Relaxed structures from a DFT study of cleavage through a sheet of interstitial H in the (111) plane of Si (Fd-3m); 1.95 H per nm² or 1 per 4 primitive cells of the plane, neutral cell, cut between atomic planes 2.36 Å apart

They can include metastable forms, forms that only their symmetry keeps from distorting, and reference structures, such as a clean host or a free molecule. Many lattices were held, and may come from another functional. Learned potentials proposed many of the starting structures, and made any amorphous part.

A slab (1 H and 48 Si atoms), relaxed in r2SCAN with the first 16 atoms held:
49
Lattice="7.6933 0 0 3.8467 6.6626 0 0 0 29" pbc="T T F"
Si 3.844 0 12.532
Si 7.691 0 12.532
Si 5.768 3.331 12.532
Si 9.614 3.331 12.532
Si 1.921 1.11 13.317
Si 5.768 1.11 13.317
Si 3.844 4.442 13.317
Si 7.691 4.442 13.317
Si 1.921 1.11 15.672
Si 5.768 1.11 15.672
Si 3.844 4.442 15.672
Si 7.691 4.442 15.672
Si 3.844 2.221 16.458
Si 7.691 2.221 16.458
Si 5.768 5.552 16.458
Si 9.614 5.552 16.458
Si 3.844 1.143 5.856
Si 7.691 1.143 5.855
Si 1.921 0.018 6.341
Si 5.768 0.018 6.341
Si 5.768 4.504 7.119
Si 9.614 4.504 7.119
Si 3.844 3.116 7.169
Si 7.691 3.115 7.169
Si 5.768 5.483 9.336
Si 9.614 5.483 9.336
Si 3.844 2.284 9.402
Si 7.691 2.284 9.402
Si 3.844 6.654 10.078
Si 7.691 6.654 10.078
Si 1.921 3.318 10.25
Si 5.767 3.318 10.25
Si 3.844 2.245 18.825
Si 7.691 2.238 18.818
Si 5.781 5.564 18.809
Si 9.601 5.564 18.809
Si 3.844 0.032 19.614
Si 7.691 0.008 19.559
Si 5.772 3.345 19.605
Si 9.61 3.345 19.605
Si 3.844 6.609 21.948
Si 5.858 3.409 21.97
Si 9.524 3.409 21.97
Si 7.691 6.492 22.026
Si 1.952 1.118 22.26
Si 5.736 1.118 22.26
Si 3.844 4.381 22.704
Si 7.691 4.394 23.116
H 3.844 4.448 24.193

A slab (1 H and 48 Si atoms), relaxed in r2SCAN with the first 16 atoms held:
49
Lattice="7.6933 0 0 3.8467 6.6626 0 0 0 29" pbc="T T F"
Si 3.845 0 12.532
Si 7.692 0 12.532
Si 5.769 3.331 12.532
Si 9.615 3.331 12.532
Si 1.922 1.11 13.317
Si 5.769 1.11 13.317
Si 3.845 4.442 13.317
Si 7.692 4.442 13.317
Si 1.922 1.11 15.672
Si 5.769 1.11 15.672
Si 3.845 4.442 15.672
Si 7.692 4.442 15.672
Si 3.845 2.221 16.458
Si 7.692 2.221 16.458
Si 5.769 5.552 16.458
Si 9.615 5.552 16.458
Si 3.845 1.14 5.856
Si 7.692 1.14 5.85
Si 1.921 0.014 6.338
Si 5.769 0.014 6.338
Si 5.769 4.5 7.117
Si 9.615 4.5 7.117
Si 3.845 3.113 7.169
Si 7.692 3.11 7.168
Si 5.769 5.481 9.335
Si 9.614 5.481 9.335
Si 3.845 2.284 9.404
Si 7.692 2.282 9.404
Si 3.845 6.65 10.077
Si 7.692 6.653 10.077
Si 1.921 3.317 10.25
Si 5.769 3.317 10.25
Si 7.692 2.291 18.816
Si 5.712 5.546 18.78
Si 9.672 5.546 18.78
Si 3.845 2.081 18.89
Si 7.692 0.084 19.599
Si 1.98 3.34 19.575
Si 5.711 3.34 19.575
Si 7.692 6.43 19.669
Si 7.692 5.265 21.837
Si 5.798 3.82 21.882
Si 9.586 3.82 21.882
Si 7.692 0.394 21.955
Si 3.845 0.772 22.63
Si 3.845 4.848 22.703
Si 1.761 1.689 22.841
Si 5.929 1.689 22.841
H 3.845 4.714 24.188

A slab (1 H and 48 Si atoms), relaxed in r2SCAN with the first 16 atoms held:
49
Lattice="7.6933 0 0 3.8467 6.6626 0 0 0 29" pbc="T T F"
Si 3.845 0 12.532
Si 7.692 0 12.532
Si 5.768 3.331 12.532
Si 9.615 3.331 12.532
Si 1.922 1.11 13.317
Si 5.768 1.11 13.317
Si 3.845 4.442 13.317
Si 7.692 4.442 13.317
Si 1.922 1.11 15.672
Si 5.768 1.11 15.672
Si 3.845 4.442 15.672
Si 7.692 4.442 15.672
Si 3.845 2.221 16.458
Si 7.692 2.221 16.458
Si 5.768 5.552 16.458
Si 9.615 5.552 16.458
Si 7.692 1.143 5.849
Si 3.845 1.142 5.851
Si 1.921 0.017 6.34
Si 5.769 0.017 6.34
Si 5.768 4.502 7.118
Si 9.615 4.502 7.118
Si 3.845 3.114 7.168
Si 7.692 3.113 7.169
Si 5.768 5.482 9.336
Si 9.615 5.482 9.336
Si 3.845 2.284 9.403
Si 7.692 2.284 9.403
Si 3.845 6.653 10.077
Si 7.692 6.653 10.077
Si 1.922 3.318 10.25
Si 5.768 3.318 10.25
Si 5.765 5.56 18.742
Si 9.618 5.56 18.742
Si 3.845 2.207 18.913
Si 7.692 2.212 18.904
Si 5.77 3.391 19.614
Si 9.613 3.391 19.614
Si 3.845 6.586 19.614
Si 7.692 6.573 19.626
Si 5.754 4.23 21.841
Si 9.629 4.23 21.841
Si 7.692 5.596 21.849
Si 3.845 5.675 21.832
Si 3.845 1.119 22.665
Si 1.935 2.243 23.09
Si 5.755 2.243 23.09
Si 7.692 0.911 23.275
H 7.692 0.408 24.678

A slab (1 H and 48 Si atoms), relaxed in r2SCAN with the first 16 atoms held:
49
Lattice="7.6933 0 0 3.8467 6.6626 0 0 0 29" pbc="T T F"
Si 3.846 0 12.532
Si 7.692 0 12.532
Si 5.769 3.331 12.532
Si 9.616 3.331 12.532
Si 1.922 1.11 13.317
Si 5.769 1.11 13.317
Si 3.846 4.442 13.317
Si 7.692 4.442 13.317
Si 1.922 1.11 15.672
Si 5.769 1.11 15.672
Si 3.846 4.442 15.672
Si 7.692 4.442 15.672
Si 3.846 2.221 16.458
Si 7.692 2.221 16.458
Si 5.769 5.552 16.458
Si 9.616 5.552 16.458
Si 1.923 0.048 5.84
Si 5.768 0.048 5.84
Si 3.846 1.158 6.397
Si 7.692 1.156 6.399
Si 3.846 3.349 7.144
Si 7.692 3.349 7.145
Si 5.769 4.739 7.153
Si 9.616 4.739 7.153
Si 3.846 2.315 9.357
Si 7.692 2.315 9.357
Si 5.769 5.501 9.388
Si 9.616 5.501 9.388
Si 3.846 0.017 10.087
Si 7.692 0.018 10.087
Si 5.769 3.331 10.243
Si 9.616 3.331 10.243
Si 3.846 2.247 18.816
Si 7.692 2.226 18.818
Si 5.764 5.563 18.814
Si 9.621 5.563 18.814
Si 3.846 0.016 19.579
Si 7.692 0.004 19.638
Si 5.777 3.349 19.594
Si 9.608 3.349 19.594
Si 3.846 0.169 21.996
Si 5.852 3.386 21.985
Si 9.533 3.386 21.985
Si 7.692 0.303 22.076
Si 5.735 5.671 22.367
Si 9.65 5.671 22.367
Si 3.846 2.407 22.726
Si 7.692 2.418 23.138
H 3.846 2.344 24.214

A slab (1 H and 48 Si atoms, net moment 1 μB), relaxed in r2SCAN with the first 16 atoms held:
49
Lattice="7.6933 0 0 3.8467 6.6626 0 0 0 29" pbc="T T F"
Si 3.844 0 12.532
Si 7.691 0 12.532
Si 5.768 3.331 12.532
Si 9.614 3.331 12.532
Si 1.921 1.11 13.317
Si 5.768 1.11 13.317
Si 3.844 4.442 13.317
Si 7.691 4.442 13.317
Si 1.921 1.11 15.672
Si 5.768 1.11 15.672
Si 3.844 4.442 15.672
Si 7.691 4.442 15.672
Si 3.844 2.221 16.458
Si 7.691 2.221 16.458
Si 5.768 5.552 16.458
Si 9.614 5.552 16.458
Si 3.844 1.144 5.851
Si 7.691 1.144 5.851
Si 1.921 0.019 6.337
Si 5.768 0.019 6.337
Si 5.768 4.505 7.12
Si 9.614 4.505 7.12
Si 3.844 3.115 7.169
Si 7.691 3.114 7.169
Si 5.768 5.482 9.337
Si 9.614 5.482 9.337
Si 3.844 2.284 9.403
Si 7.691 2.284 9.403
Si 3.844 6.653 10.077
Si 7.691 6.653 10.077
Si 1.921 3.318 10.249
Si 5.767 3.318 10.249
Si 3.844 2.233 18.824
Si 7.691 2.225 18.815
Si 5.779 5.551 18.811
Si 9.603 5.551 18.811
Si 3.844 0.015 19.609
Si 5.772 3.334 19.6
Si 9.61 3.334 19.6
Si 3.844 6.656 19.561
Si 3.844 6.603 21.944
Si 5.85 3.394 21.964
Si 9.532 3.394 21.964
Si 7.691 6.488 22.022
Si 1.95 1.109 22.341
Si 5.738 1.109 22.341
Si 3.844 4.377 22.7
Si 7.691 4.379 23.082
H 3.844 4.427 24.19

A slab (1 H and 48 Si atoms, net moment 1 μB), relaxed in r2SCAN with the first 16 atoms held:
49
Lattice="7.6933 0 0 3.8467 6.6626 0 0 0 29" pbc="T T F"
Si 3.845 0 12.532
Si 7.692 0 12.532
Si 5.769 3.331 12.532
Si 9.615 3.331 12.532
Si 1.922 1.11 13.317
Si 5.769 1.11 13.317
Si 3.845 4.442 13.317
Si 7.692 4.442 13.317
Si 1.922 1.11 15.672
Si 5.769 1.11 15.672
Si 3.845 4.442 15.672
Si 7.692 4.442 15.672
Si 3.845 2.221 16.458
Si 7.692 2.221 16.458
Si 5.769 5.552 16.458
Si 9.615 5.552 16.458
Si 7.692 1.141 5.85
Si 3.845 1.141 5.855
Si 1.921 0.015 6.338
Si 5.769 0.015 6.338
Si 5.769 4.501 7.118
Si 9.615 4.501 7.118
Si 3.845 3.113 7.169
Si 7.692 3.111 7.168
Si 5.769 5.483 9.335
Si 9.614 5.483 9.335
Si 3.845 2.285 9.404
Si 7.692 2.283 9.403
Si 3.845 6.651 10.077
Si 7.692 6.655 10.077
Si 1.921 3.319 10.25
Si 5.77 3.319 10.25
Si 7.692 2.295 18.816
Si 5.708 5.546 18.784
Si 9.675 5.546 18.784
Si 3.845 2.068 18.879
Si 7.692 0.092 19.612
Si 1.988 3.335 19.564
Si 5.702 3.335 19.564
Si 7.692 6.417 19.68
Si 7.692 5.195 21.834
Si 5.787 3.786 21.87
Si 9.597 3.786 21.87
Si 7.692 0.377 21.979
Si 3.845 0.72 22.532
Si 3.845 4.821 22.7
Si 1.792 1.652 22.819
Si 5.898 1.652 22.819
H 3.845 4.674 24.183

A slab (1 H and 48 Si atoms, net moment 1 μB), relaxed in r2SCAN with the first 16 atoms held:
49
Lattice="7.6933 0 0 3.8467 6.6626 0 0 0 29" pbc="T T F"
Si 3.845 0 12.532
Si 7.692 0 12.532
Si 5.768 3.331 12.532
Si 9.615 3.331 12.532
Si 1.922 1.11 13.317
Si 5.768 1.11 13.317
Si 3.845 4.442 13.317
Si 7.692 4.442 13.317
Si 1.922 1.11 15.672
Si 5.768 1.11 15.672
Si 3.845 4.442 15.672
Si 7.692 4.442 15.672
Si 3.845 2.221 16.458
Si 7.692 2.221 16.458
Si 5.768 5.552 16.458
Si 9.615 5.552 16.458
Si 3.845 1.14 5.852
Si 7.692 1.141 5.851
Si 1.921 0.015 6.337
Si 5.768 0.015 6.337
Si 5.768 4.501 7.118
Si 9.615 4.501 7.118
Si 3.845 3.112 7.168
Si 7.692 3.112 7.168
Si 5.768 5.482 9.335
Si 9.615 5.482 9.335
Si 3.845 2.284 9.403
Si 7.692 2.284 9.403
Si 3.845 6.653 10.077
Si 7.692 6.653 10.077
Si 1.922 3.318 10.25
Si 5.768 3.318 10.25
Si 5.766 5.559 18.741
Si 9.617 5.559 18.741
Si 3.845 2.208 18.914
Si 7.692 2.214 18.905
Si 5.77 3.393 19.619
Si 9.614 3.393 19.619
Si 3.845 6.586 19.609
Si 7.692 6.573 19.622
Si 5.759 4.238 21.846
Si 9.624 4.238 21.846
Si 7.692 5.618 21.847
Si 3.845 5.676 21.829
Si 3.845 1.103 22.775
Si 1.932 2.244 23.089
Si 5.757 2.244 23.089
Si 7.692 0.915 23.26
H 7.692 0.439 24.674

A slab (1 H and 48 Si atoms, net moment 1 μB), relaxed in r2SCAN with the first 16 atoms held:
49
Lattice="7.6933 0 0 3.8467 6.6626 0 0 0 29" pbc="T T F"
Si 3.846 0 12.532
Si 7.692 0 12.532
Si 5.769 3.331 12.532
Si 9.616 3.331 12.532
Si 1.922 1.11 13.317
Si 5.769 1.11 13.317
Si 3.846 4.442 13.317
Si 7.692 4.442 13.317
Si 1.922 1.11 15.672
Si 5.769 1.11 15.672
Si 3.846 4.442 15.672
Si 7.692 4.442 15.672
Si 3.846 2.221 16.458
Si 7.692 2.221 16.458
Si 5.769 5.552 16.458
Si 9.616 5.552 16.458
Si 1.922 0.049 5.842
Si 5.769 0.049 5.842
Si 3.846 1.159 6.393
Si 7.692 1.159 6.393
Si 3.846 3.349 7.145
Si 7.692 3.35 7.145
Si 5.769 4.739 7.153
Si 9.616 4.739 7.153
Si 3.846 2.317 9.357
Si 7.692 2.317 9.357
Si 5.769 5.503 9.387
Si 9.616 5.503 9.387
Si 3.846 0.019 10.087
Si 7.692 0.019 10.087
Si 5.769 3.333 10.243
Si 9.616 3.333 10.243
Si 3.846 2.22 18.812
Si 7.692 2.219 18.812
Si 5.768 5.549 18.814
Si 9.617 5.549 18.814
Si 7.692 0 19.596
Si 1.921 3.327 19.598
Si 5.77 3.327 19.598
Si 7.692 6.661 19.589
Si 1.924 3.3 21.987
Si 5.768 3.3 21.987
Si 3.846 6.635 21.997
Si 7.692 6.639 21.982
Si 3.846 2.193 22.749
Si 7.692 2.195 22.691
Si 5.772 5.521 22.683
Si 9.613 5.521 22.683
H 3.846 2.196 24.239

A slab (1 H and 48 Si atoms, net moment 3 μB), relaxed in r2SCAN with the first 16 atoms held:
49
Lattice="7.6933 0 0 3.8467 6.6626 0 0 0 29" pbc="T T F"
Si 3.846 0 12.532
Si 7.692 0 12.532
Si 5.769 3.331 12.532
Si 9.616 3.331 12.532
Si 1.922 1.11 13.317
Si 5.769 1.11 13.317
Si 3.846 4.442 13.317
Si 7.692 4.442 13.317
Si 1.922 1.11 15.672
Si 5.769 1.11 15.672
Si 3.846 4.442 15.672
Si 7.692 4.442 15.672
Si 3.846 2.221 16.458
Si 7.692 2.221 16.458
Si 5.769 5.552 16.458
Si 9.616 5.552 16.458
Si 1.923 0.048 5.847
Si 5.769 0.046 5.836
Si 3.847 1.157 6.391
Si 7.691 1.156 6.39
Si 3.845 3.347 7.145
Si 7.693 3.347 7.145
Si 5.769 4.735 7.153
Si 9.616 4.738 7.152
Si 3.846 2.316 9.358
Si 7.692 2.316 9.358
Si 5.769 5.501 9.388
Si 9.616 5.502 9.387
Si 3.846 0.018 10.086
Si 7.693 0.018 10.087
Si 5.769 3.331 10.244
Si 9.616 3.331 10.243
Si 3.845 2.221 18.809
Si 7.693 2.222 18.814
Si 9.614 5.55 18.813
Si 5.77 5.551 18.813
Si 3.846 0.003 19.595
Si 7.692 0 19.589
Si 1.926 3.329 19.598
Si 5.766 3.329 19.597
Si 3.846 0.003 21.985
Si 7.691 0.001 21.994
Si 1.926 3.329 21.989
Si 5.767 3.329 21.987
Si 7.693 2.223 22.693
Si 5.771 5.551 22.689
Si 9.612 5.551 22.689
Si 3.846 2.22 22.753
H 3.853 2.213 24.244

A periodic cell of the crystal with a sheet of the guest (Si48H), relaxed in r2SCAN with its height free:
{"group": "P-3m1", "cell": {"a": 7.693, "c": 18.972}, "sites": [["H", "1b", 0, 0, 0.5], ["Si", "2c", 0, 0, 0.0623], ["Si", "2c", 0, 0, 0.4144], ["Si", "2d", "1/3", "2/3", 0.2701], ["Si", "2d", "1/3", "2/3", 0.3949], ["Si", "2d", "1/3", "2/3", 0.7748], ["Si", "2d", "1/3", "2/3", 0.8981], ["Si", "6i", 0.0004, 0.5002, 0.062], ["Si", "6i", 0.0013, 0.5006, 0.4376], ["Si", "6i", 0.1668, 0.3336, 0.1038], ["Si", "6i", 0.1668, 0.3336, 0.2283], ["Si", "6i", 0.168, 0.3361, 0.7318], ["Si", "6i", 0.1716, 0.3432, 0.6079]]}

A periodic cell of the crystal with a sheet of the guest (1 H and 48 Si atoms), relaxed in r2SCAN with its height free:
49
Lattice="7.6933 0 0 3.8467 6.6626 0 0 0 18.8973" pbc="T T T"
Si 1.59 0.914 1.037
Si 5.82 1.085 1.163
Si 7.695 4.447 1.166
Si 3.832 4.489 1.159
H 2.926 1.63 1.508
Si 7.661 2.253 1.995
Si 5.765 5.495 1.992
Si 9.603 5.55 1.986
Si 4.173 2.409 2.111
Si 7.703 2.221 4.35
Si 5.771 5.56 4.347
Si 9.618 5.554 4.34
Si 3.878 2.24 4.416
Si 0.001 0.002 5.13
Si 3.852 0 5.129
Si 1.927 3.339 5.131
Si 5.802 3.35 5.161
Si 3.845 0.003 7.488
Si 7.691 0 7.488
Si 1.925 3.331 7.489
Si 5.781 3.338 7.511
Si 1.92 1.11 8.272
Si 5.769 1.111 8.275
Si 3.847 4.443 8.276
Si 7.701 4.448 8.282
Si 1.913 1.105 10.631
Si 5.759 1.104 10.632
Si 3.835 4.437 10.633
Si 7.683 4.437 10.633
Si 3.835 2.215 11.418
Si 7.681 2.216 11.415
Si 5.759 5.547 11.416
Si 9.602 5.545 11.412
Si 3.827 2.211 13.777
Si 7.671 2.209 13.772
Si 5.749 5.541 13.773
Si 9.583 5.534 13.763
Si 11.503 6.642 14.532
Si 5.751 3.322 14.561
Si 9.595 3.317 14.56
Si 7.67 6.653 14.562
Si 5.748 3.32 16.919
Si 9.587 3.316 16.92
Si 7.667 6.647 16.922
Si 11.478 6.628 16.88
Si 1.858 1.074 17.625
Si 5.74 1.103 17.704
Si 3.822 4.421 17.701
Si 7.672 4.431 17.709

A periodic cell of the crystal with a sheet of the guest (Si48H), relaxed in r2SCAN with its height free:
{"group": "C2", "cell": {"a": 13.325, "b": 7.693, "c": 18.896, "beta": 90.0}, "sites": [["H", "2b", 0, 0.7877, 0.5], ["Si", "4c", 0.0007, 0.0026, 0.1873], ["Si", "4c", 0.0008, 0.0032, 0.3122], ["Si", "4c", 0.0012, 0.503, 0.1869], ["Si", "4c", 0.0017, 0.5023, 0.3117], ["Si", "4c", 0.0816, 0.2529, 0.855], ["Si", "4c", 0.0826, 0.7527, 0.8543], ["Si", "4c", 0.0827, 0.2505, 0.4783], ["Si", "4c", 0.0832, 0.2528, 0.9794], ["Si", "4c", 0.0833, 0.7528, 0.9792], ["Si", "4c", 0.0843, 0.2525, 0.3538], ["Si", "4c", 0.0871, 0.753, 0.3497], ["Si", "4c", 0.1111, 0.755, 0.4718], ["Si", "4c", 0.1645, 0.4978, 0.5226], ["Si", "4c", 0.1649, 0.5035, 0.6471], ["Si", "4c", 0.166, 0.0021, 0.6463], ["Si", "4c", 0.1665, 0.0028, 0.0209], ["Si", "4c", 0.1668, 0.5027, 0.0206], ["Si", "4c", 0.1673, 0.0028, 0.1456], ["Si", "4c", 0.1678, 0.5029, 0.1453], ["Si", "4c", 0.1721, 0.0098, 0.5216], ["Si", "4c", 0.2463, 0.2529, 0.6898], ["Si", "4c", 0.248, 0.253, 0.8142], ["Si", "4c", 0.2491, 0.7527, 0.6881], ["Si", "4c", 0.2493, 0.7527, 0.8129]]}

A periodic cell of the crystal with a sheet of the guest (1 H and 48 Si atoms, net moment 0.6 μB), relaxed in r2SCAN with its height free:
49
Lattice="7.6933 0 0 3.8467 6.6626 0 0 0 18.981" pbc="T T T"
Si 5.771 1.106 1.176
Si 3.842 4.45 1.177
Si 7.702 4.45 1.176
Si 1.925 1.114 1.62
Si 3.905 2.257 2.042
Si 7.639 2.258 2.039
Si 5.772 5.491 2.042
Si 9.618 5.556 1.987
Si 3.866 2.235 4.393
Si 7.679 2.234 4.391
Si 5.772 5.536 4.393
Si 9.619 5.556 4.356
Si 3.85 0.003 5.149
Si 7.694 0.003 5.149
Si 9.619 3.337 5.149
Si 5.773 3.335 5.212
Si 3.85 0.003 7.512
Si 7.694 0.003 7.511
Si 5.772 3.335 7.55
Si 9.619 3.337 7.511
Si 1.925 1.115 8.301
Si 5.772 1.111 8.307
Si 3.846 4.447 8.307
Si 7.698 4.447 8.307
Si 1.926 1.114 10.665
Si 5.772 1.117 10.659
Si 3.851 4.444 10.659
Si 7.693 4.444 10.659
Si 9.619 5.556 11.416
Si 3.85 2.226 11.455
Si 7.694 2.226 11.454
Si 5.772 5.554 11.455
Si 3.85 2.226 13.817
Si 7.694 2.226 13.817
Si 5.772 5.554 13.817
Si 9.62 5.556 13.754
Si 5.772 3.335 14.61
Si 9.619 3.354 14.574
Si 7.713 6.657 14.572
Si 11.526 6.657 14.574
Si 9.619 3.4 16.926
Si 7.752 6.634 16.923
Si 11.486 6.634 16.926
Si 5.772 3.335 16.98
Si 1.926 1.114 17.345
Si 5.771 1.123 17.789
Si 3.856 4.442 17.79
Si 7.688 4.442 17.789
H 1.936 1.108 18.974
